Relaxed structures: Cmcm Pd3Te2(010) on F-43m ZnS(100)

2 cells of Pd3Te2(010) on 4 of ZnS(100), with [100] along [01-1]; the film is strained by −2.0% and −4.7% in the plane and +4.3% along its normal. The learned potential PET-MAD placed the film on the substrate, for up to three pairs of terminations. DFT then relaxed up to 6 Å on each side of the interface, with the rest of the substrate held and the rest of the film rigid, and the same atoms of each slab alone.

The interface (24 Pd, 28 S, 16 Te and 28 Zn atoms), relaxed in r2SCAN+rVV10:
96
Lattice="0 7.595 0 -7.595 0 0 0 0 43.2" pbc="T T F"
Zn -5.702 1.901 6.508
Zn -1.904 5.698 6.508
S -3.593 1.901 6.704
S -0.215 1.901 6.708
S -7.39 5.699 6.704
S -4.012 5.699 6.708
Zn -3.8 0.003 8.095
Zn -0.002 0.001 8.095
Zn -3.799 3.799 8.095
Zn -0.002 3.801 8.095
S -5.698 0.018 9.447
S -5.699 3.783 9.445
S -1.901 3.815 9.447
S -1.901 7.58 9.445
Zn -5.696 1.901 10.807
Zn -1.898 1.899 10.785
Zn -5.696 5.696 10.785
Zn -1.898 5.698 10.807
S -3.798 1.899 12.129
S 0 1.899 12.129
S -3.798 5.696 12.129
S 0 5.696 12.129
Zn -3.798 0 13.471
Zn 0 0 13.471
Zn -3.798 3.798 13.471
Zn 0 3.798 13.471
S -5.696 0 14.814
S -1.899 0 14.814
S -5.696 3.798 14.814
S -1.899 3.798 14.814
Zn -5.696 1.899 16.157
Zn -1.899 1.899 16.157
Zn -5.696 5.696 16.157
Zn -1.899 5.696 16.157
S -3.798 1.899 17.499
S 0 1.899 17.499
S -3.798 5.696 17.499
S 0 5.696 17.499
Zn -3.817 0 18.826
Zn -7.573 3.797 18.826
Zn -7.556 0 18.852
Zn -3.834 3.798 18.853
S -1.906 0 20.125
S -1.889 3.797 20.125
S -5.665 0 20.231
S -5.725 3.797 20.231
Zn -1.896 1.899 21.443
Zn -1.896 5.696 21.444
Zn -5.695 1.898 21.604
Zn -5.695 5.696 21.604
S -0.065 1.71 22.882
S -3.729 2.086 22.881
S -3.729 5.508 22.881
S -0.065 5.884 22.883
Zn -3.369 0 23.574
Zn -0.421 3.797 23.578
Pd -0.941 0 24.633
Pd -2.856 3.797 24.628
Pd -3.57 0.002 26.029
Pd -0.229 3.8 26.033
Te -6.135 0.002 26.199
Te -5.26 3.8 26.183
Te -1.901 1.9 26.36
Te -1.904 5.696 26.36
Pd -7.069 1.871 27.815
Pd -4.343 1.929 27.807
Pd -7.074 5.73 27.815
Pd -4.347 5.672 27.808
Pd -1.911 1.9 29.247
Pd -1.912 5.697 29.247
Te -3.805 0.001 29.721
Te -0.016 3.799 29.727
Te 0.001 0.001 29.773
Te -3.828 3.799 29.765
Pd -5.707 1.898 30.384
Pd -5.709 5.697 30.384
Pd -3.289 1.903 31.893
Pd -0.533 1.903 31.893
Pd -3.289 5.7 31.893
Pd -0.533 5.7 31.893
Te -5.708 1.901 33.062
Te -5.708 5.699 33.062
Te -1.914 0.002 33.203
Te -1.914 3.8 33.203
Pd -7.117 0.003 34.377
Pd -4.304 0.001 34.385
Pd -7.117 3.801 34.377
Pd -4.304 3.799 34.385
Pd -1.914 3.79 35.87
Pd -1.914 7.588 35.87
Te -0.028 1.894 36.545
Te -0.028 5.691 36.545
Te -3.795 1.895 36.565
Te -3.795 5.693 36.565
Pd -5.71 3.793 36.729
Pd -5.71 7.591 36.729

The strained slab of Cmcm Pd3Te2(010) alone (24 Pd and 16 Te atoms), relaxed in r2SCAN+rVV10:
40
Lattice="0 7.595 0 -7.595 0 0 0 0 25.6" pbc="T T F"
Pd -3.293 3.843 7.22
Pd -0.521 3.825 7.22
Pd -3.296 7.573 7.228
Pd -0.525 7.589 7.22
Te -5.709 0.011 8.06
Te -5.705 3.803 8.06
Te -1.917 1.911 8.228
Te -1.897 5.705 8.295
Pd -7.099 1.909 9.461
Pd -4.334 1.904 9.464
Pd -7.079 5.707 9.475
Pd -4.311 5.703 9.465
Pd -1.908 1.916 11.005
Pd -1.917 5.7 11.066
Te -3.815 0.021 11.545
Te -0.011 0.013 11.546
Te -0.006 3.804 11.549
Te -3.822 3.798 11.553
Pd -5.715 1.903 12.092
Pd -5.708 5.713 12.069
Pd -3.294 1.907 13.638
Pd -0.538 1.907 13.639
Pd -3.294 5.704 13.638
Pd -0.538 5.704 13.639
Te -5.712 1.905 14.807
Te -5.712 5.703 14.807
Te -1.918 0.006 14.948
Te -1.918 3.804 14.948
Pd -7.122 0.007 16.123
Pd -4.308 0.005 16.13
Pd -7.122 3.805 16.123
Pd -4.308 3.803 16.13
Pd -1.918 3.794 17.616
Pd -1.918 7.592 17.616
Te -3.799 1.899 18.31
Te -0.032 1.898 18.29
Te -3.799 5.697 18.31
Te -0.032 5.695 18.29
Pd -5.715 0 18.474
Pd -5.715 3.797 18.474

The interface (24 Pd, 28 S, 16 Te and 28 Zn atoms), relaxed in r2SCAN+rVV10:
96
Lattice="0 7.595 0 -7.595 0 0 0 0 44.8" pbc="T T F"
S -0.004 1.899 6.562
S -3.802 5.696 6.562
Zn -0.004 0.452 8.171
Zn -0.002 3.349 8.17
Zn -3.801 4.25 8.171
Zn -3.8 7.146 8.17
S -5.699 0.003 9.433
S -1.905 0.003 9.435
S -5.702 3.801 9.435
S -1.901 3.8 9.433
Zn -5.673 1.902 10.787
Zn -1.927 1.902 10.789
Zn -5.725 5.699 10.789
Zn -1.876 5.699 10.787
S -3.8 1.899 12.144
S -0.003 1.899 12.115
S -3.8 5.696 12.115
S -0.003 5.697 12.144
Zn -3.798 0 13.47
Zn 0 0 13.47
Zn -3.798 3.798 13.47
Zn 0 3.798 13.47
S -5.696 0 14.813
S -1.899 0 14.813
S -5.696 3.798 14.813
S -1.899 3.798 14.813
Zn -5.696 1.899 16.155
Zn -1.899 1.899 16.155
Zn -5.696 5.696 16.155
Zn -1.899 5.696 16.155
S -3.798 1.899 17.498
S 0 1.899 17.498
S -3.798 5.696 17.498
S 0 5.696 17.498
Zn -3.798 0 18.84
Zn 0 0 18.84
Zn -3.798 3.798 18.84
Zn 0 3.798 18.84
S -5.699 3.797 20.163
S -1.899 3.796 20.151
S -5.703 7.593 20.208
S -1.894 7.594 20.208
Zn -5.719 1.931 21.531
Zn -1.885 1.929 21.521
Zn -5.718 5.661 21.533
Zn -1.886 5.663 21.521
S -3.787 1.99 22.854
S -0.021 2.04 22.904
S -3.786 5.602 22.855
S -0.022 5.55 22.905
Zn -7.303 7.593 23.753
Zn -4.153 7.594 23.833
Zn -4.035 3.795 24.476
Zn -7.217 3.796 24.704
S -5.767 7.59 25.378
S -1.905 3.785 25.536
Pd -5.515 2.384 26.114
Pd -5.508 5.199 26.122
Pd -2.592 2.014 27.068
Pd -2.59 5.551 27.072
Te -0.028 1.85 27.859
Te -0.027 5.72 27.86
Te -4.282 3.782 28.033
Te -3.856 7.579 28.102
Pd -1.487 7.582 29.23
Pd -1.646 3.779 29.27
Pd -6.347 7.583 29.28
Pd -6.536 3.784 29.398
Pd -4.019 3.785 30.835
Pd -3.977 7.571 30.866
Te -2.105 1.901 31.309
Te -2.098 5.656 31.318
Te -5.897 1.886 31.362
Te -5.903 5.675 31.361
Pd -0.223 3.773 31.933
Pd -0.202 7.582 31.871
Pd -5.369 3.78 33.449
Pd -2.613 3.78 33.45
Pd -5.369 7.578 33.449
Pd -2.613 7.578 33.45
Te -0.192 3.779 34.618
Te -0.192 7.576 34.618
Te -3.993 1.88 34.759
Te -3.993 5.677 34.759
Pd -6.383 1.879 35.941
Pd -1.602 1.881 35.934
Pd -6.383 5.676 35.941
Pd -1.602 5.678 35.934
Pd -3.994 1.87 37.426
Pd -3.994 5.668 37.426
Te -5.874 3.773 38.121
Te -2.107 3.771 38.101
Te -5.874 7.57 38.121
Te -2.107 7.569 38.101
Pd -0.195 1.873 38.285
Pd -0.195 5.671 38.285

The interface (24 Pd, 28 S, 16 Te and 28 Zn atoms), relaxed in r2SCAN+rVV10:
96
Lattice="0 7.595 0 -7.595 0 0 0 0 44.8" pbc="T T F"
Zn -5.702 1.901 7.277
Zn -1.904 5.698 7.277
S -3.593 1.901 7.473
S -0.215 1.901 7.477
S -7.39 5.699 7.473
S -4.012 5.699 7.477
Zn -3.8 0.003 8.864
Zn -0.002 0.001 8.864
Zn -3.799 3.799 8.864
Zn -0.002 3.801 8.864
S -5.698 0.018 10.216
S -5.699 3.783 10.214
S -1.901 3.815 10.216
S -1.901 7.58 10.214
Zn -5.696 1.901 11.576
Zn -1.898 1.899 11.554
Zn -5.696 5.696 11.554
Zn -1.898 5.698 11.576
S -3.798 1.899 12.898
S 0 1.899 12.898
S -3.798 5.696 12.898
S 0 5.696 12.898
Zn -3.798 0 14.24
Zn 0 0 14.24
Zn -3.798 3.798 14.24
Zn 0 3.798 14.24
S -5.696 0 15.583
S -1.899 0 15.583
S -5.696 3.798 15.583
S -1.899 3.798 15.583
Zn -5.696 1.899 16.926
Zn -1.899 1.899 16.926
Zn -5.696 5.696 16.926
Zn -1.899 5.696 16.926
S -3.798 1.899 18.268
S 0 1.899 18.268
S -3.798 5.696 18.268
S 0 5.696 18.268
Zn -7.592 0 19.621
Zn -3.797 0 19.609
Zn -7.593 3.797 19.596
Zn -3.796 3.797 19.607
S -5.7 3.796 20.936
S -1.891 3.796 20.935
S -5.683 7.594 20.961
S -1.908 7.594 20.958
Zn -5.78 1.916 22.294
Zn -1.812 1.915 22.292
Zn -5.78 5.676 22.295
Zn -1.812 5.678 22.292
S -3.793 2.109 23.611
S -3.793 5.485 23.611
S -7.594 1.741 23.681
S 0 5.85 23.682
Zn -3.808 -0.001 24.155
Zn -0.015 3.796 24.542
Pd -3.784 1.849 26.122
Pd -3.785 5.745 26.122
Te -5.672 3.798 26.582
Te -1.917 3.797 26.598
Te -5.795 0 26.653
Te -1.807 0 26.693
Pd -7.591 1.969 27.273
Pd -7.592 5.626 27.274
Pd -5.156 1.865 28.618
Pd -5.159 5.73 28.62
Pd -2.404 1.865 28.682
Pd -2.408 5.731 28.681
Te -3.833 0.001 30.026
Te -7.583 1.914 29.958
Te -3.842 3.798 30.013
Te -7.589 5.698 29.959
Pd -1.419 0.012 31.204
Pd -1.428 3.805 31.207
Pd -6.245 0.007 31.267
Pd -6.248 3.808 31.281
Pd -3.825 0.003 32.795
Pd -3.825 3.8 32.795
Te -5.716 1.902 33.323
Te -1.931 1.901 33.321
Te -5.716 5.699 33.323
Te -1.931 5.699 33.321
Pd -0.027 0.002 33.826
Pd -0.027 3.8 33.826
Pd -5.188 0.012 35.367
Pd -2.461 0.008 35.364
Pd -5.188 3.809 35.367
Pd -2.461 3.806 35.364
Te -0.027 3.788 36.541
Te -0.027 7.585 36.541
Te -3.826 1.91 36.825
Te -3.826 5.708 36.825
Pd -6.255 1.889 37.577
Pd -1.393 1.889 37.576
Pd -6.255 5.686 37.577
Pd -1.393 5.686 37.576

The strained slab of Cmcm Pd3Te2(010) alone (24 Pd and 16 Te atoms), relaxed in r2SCAN+rVV10:
40
Lattice="0 7.595 0 -7.595 0 0 0 0 25.6" pbc="T T F"
Te -1.581 3.807 6.696
Pd -3.326 1.988 7.614
Pd -3.327 5.626 7.614
Te -5.116 0.01 7.719
Te -5.478 3.807 7.699
Te -1.492 0.009 8.094
Pd -0.189 2.422 8.533
Pd -0.19 5.19 8.534
Pd -5.13 1.911 9.71
Pd -5.132 5.706 9.71
Pd -2.327 1.68 10.224
Pd -2.329 5.935 10.223
Te -7.463 1.942 11.13
Te -7.466 5.668 11.132
Te -3.766 3.807 11.186
Te -4.038 0.01 11.305
Pd -1.369 3.803 12.422
Pd -1.484 0.008 12.48
Pd -6.188 3.806 12.504
Pd -6.354 0.007 12.579
Pd -3.839 0.006 14.033
Pd -3.839 3.803 14.033
Te -5.73 1.905 14.561
Te -1.945 1.904 14.559
Te -5.73 5.702 14.561
Te -1.945 5.702 14.559
Pd -0.042 0.005 15.063
Pd -0.042 3.803 15.063
Pd -5.203 0.014 16.605
Pd -2.476 0.011 16.602
Pd -5.203 3.812 16.605
Pd -2.476 3.808 16.602
Te -0.042 3.79 17.779
Te -0.042 7.588 17.779
Te -3.84 1.913 18.062
Te -3.84 5.711 18.062
Pd -6.27 1.892 18.815
Pd -1.408 1.892 18.814
Pd -6.27 5.689 18.815
Pd -1.408 5.689 18.814
